Relaxed crystal structures

CuIn5S8 (C2), relaxed in r2SCAN+rVV10:
{"group": "C2", "cell": {"a": 7.819, "b": 11.125, "c": 7.813, "beta": 89.81}, "sites": [["Cu", "2a", 0, 0, 0], ["In", "2a", 0, 0.4894, 0], ["In", "2b", 0, 0.0087, 0.5], ["In", "2b", 0, 0.4984, 0.5], ["In", "4c", 0.2387, 0.2483, 0.7657], ["S", "4c", 0.0164, 0.6336, 0.7516], ["S", "4c", 0.0189, 0.1246, 0.2347], ["S", "4c", 0.234, 0.875, 0.981], ["S", "4c", 0.2481, 0.8642, 0.5136]]}
